Relaxed surfaces of AsAg4Au4 (I4/mmm)

Miller indices refer to the conventional cell with roughly a = 8.8 Å, c = 4.1 Å. A slab's termination, or an adsorbate's site, needn't be the most stable one. Unless it was free, the lattice is the bulk crystal's, which may come from another functional.

A (301) slab (16 Ag, 4 As and 16 Au atoms), relaxed in r2SCAN:
36
Lattice="8.6375 0 0 4.3188 7.6925 0 0 0 21.5635" pbc="T T F"
Ag 7.173 5.747 7.126
Ag 10.102 5.747 7.126
Au 4.319 5.763 7.118
Au 1.436 0.659 7.197
Au 7.201 0.659 7.197
Ag 2.876 3.256 7.162
Ag 5.762 3.256 7.162
As 4.319 0.404 7.284
Au 8.638 3.184 7.298
Ag 5.766 6.688 9.536
Ag 11.509 6.688 9.536
Ag 2.881 1.594 9.554
Ag 5.756 1.594 9.554
Au 8.638 1.59 9.627
Au 7.164 4.177 9.584
Au 10.111 4.177 9.584
Au 8.638 6.747 9.623
As 4.319 4.083 9.838
As 8.638 0.098 11.726
Au 4.319 2.591 11.936
Au 8.638 5.126 11.941
Au 2.845 0.003 11.98
Au 5.793 0.003 11.98
Ag 7.2 2.586 12.009
Ag 10.075 2.586 12.009
Ag 5.766 5.185 12.028
Ag 11.509 5.185 12.028
Au 4.319 0.996 14.266
As 8.638 3.776 14.279
Ag 1.443 0.924 14.402
Ag 7.194 0.924 14.402
Au 2.883 3.522 14.367
Au 5.755 3.522 14.367
Au 4.319 6.111 14.445
Ag 7.173 6.126 14.438
Ag 10.102 6.126 14.438

A (301) slab with CO2H added as an adsorbate (16 Ag, 4 As, 16 Au, 1 C, 1 H and 2 O atoms), relaxed in r2SCAN with the first 18 atoms held:
40
Lattice="8.6375 0 0 4.3188 7.6925 0 0 0 21.5635" pbc="T T F"
Au 1.436 0.659 5.947
Au 7.201 0.659 5.947
Ag 2.876 3.256 5.912
Ag 5.762 3.256 5.912
Ag 7.173 5.747 5.876
Ag 10.102 5.747 5.876
Au 4.319 5.763 5.868
As 4.319 0.404 6.034
Au 8.638 3.184 6.048
Ag 2.881 1.594 8.304
Ag 5.756 1.594 8.304
Au 7.164 4.177 8.334
Au 10.111 4.177 8.334
Ag 5.766 6.688 8.286
Ag 11.509 6.688 8.286
Au 8.638 1.59 8.377
Au 8.638 6.747 8.373
As 4.319 4.083 8.588
As 8.554 0.089 10.467
Au 4.31 2.525 10.715
Ag 10.073 2.559 10.697
Au 8.638 5.154 10.722
Ag 11.494 5.174 10.732
Au 5.821 0.046 10.753
Ag 7.187 2.653 10.784
Ag 5.75 5.234 10.762
Au 7.224 7.679 10.769
As 8.842 3.726 12.997
Ag 1.4 0.909 13.056
Au 4.314 1.007 13.119
Ag 7.21 1.011 13.146
Au 2.796 3.546 13.095
Au 5.605 3.581 13.078
Ag 7.123 5.985 13.215
Au 4.295 6.149 13.177
Ag 10.14 6.164 13.174
C 4.065 0.332 15.077
O 7.896 6.947 15.361
H 4.773 1.967 15.678
O 4.428 1.153 16.072

A (301) slab with CO2H added as an adsorbate (16 Ag, 4 As, 16 Au, 1 C, 1 H and 2 O atoms), relaxed in r2SCAN with the first 18 atoms held:
40
Lattice="8.6375 0 0 4.3188 7.6925 0 0 0 21.5635" pbc="T T F"
Au 1.436 0.659 5.947
Au 7.201 0.659 5.947
Ag 2.876 3.256 5.912
Ag 5.762 3.256 5.912
Ag 7.173 5.747 5.876
Ag 10.102 5.747 5.876
Au 4.319 5.763 5.868
As 4.319 0.404 6.034
Au 8.638 3.184 6.048
Ag 2.881 1.594 8.304
Ag 5.756 1.594 8.304
Au 7.164 4.177 8.334
Au 10.111 4.177 8.334
Ag 5.766 6.688 8.286
Ag 11.509 6.688 8.286
Au 8.638 1.59 8.377
Au 8.638 6.747 8.373
As 4.319 4.083 8.588
Au 5.838 0.015 10.724
Ag 1.441 2.513 10.727
Au 4.321 2.567 10.668
Au 8.657 5.124 10.674
Ag 5.794 5.161 10.704
Ag 11.48 5.151 10.695
Au 7.169 7.668 10.73
Ag 7.209 2.606 10.78
As 8.563 0.074 10.861
Au 4.321 1.02 12.984
As 8.894 3.877 12.983
Au 4.337 6.073 12.981
Au 2.829 3.573 13.101
Au 5.634 3.557 13.097
Ag 7.212 6.042 13.138
Ag 1.486 0.894 13.177
Ag 7.204 1.053 13.196
Ag 10.114 6.234 13.184
O 1.142 0.985 15.364
O 7.516 1.098 15.376
C 8.653 1.064 15.908
H 8.66 1.111 17.011

A (301) slab (16 Ag, 4 As and 16 Au atoms), relaxed in r2SCAN with the first 18 atoms held:
36
Lattice="8.6375 0 0 4.3188 7.6925 0 0 0 21.5635" pbc="T T F"
Au 1.436 0.659 5.947
Au 7.201 0.659 5.947
Ag 2.876 3.256 5.912
Ag 5.762 3.256 5.912
Ag 7.173 5.747 5.876
Ag 10.102 5.747 5.876
Au 4.319 5.763 5.868
As 4.319 0.404 6.034
Au 8.638 3.184 6.048
Ag 2.881 1.594 8.304
Ag 5.756 1.594 8.304
Au 7.164 4.177 8.334
Au 10.111 4.177 8.334
Ag 5.766 6.688 8.286
Ag 11.509 6.688 8.286
Au 8.638 1.59 8.377
Au 8.638 6.747 8.373
As 4.319 4.083 8.588
As 8.567 0.093 10.471
Au 5.837 0.017 10.74
Ag 1.435 2.542 10.718
Au 4.314 2.579 10.672
Au 8.653 5.125 10.691
Au 7.213 7.674 10.727
Ag 7.195 2.64 10.801
Ag 5.755 5.215 10.774
Ag 11.502 5.17 10.772
Au 4.33 0.975 13.011
As 8.862 3.758 13.023
Ag 1.46 0.861 13.112
Au 2.816 3.492 13.12
Au 5.617 3.543 13.098
Ag 7.216 0.987 13.169
Ag 7.198 6.04 13.156
Au 4.326 6.126 13.21
Ag 10.134 6.177 13.213
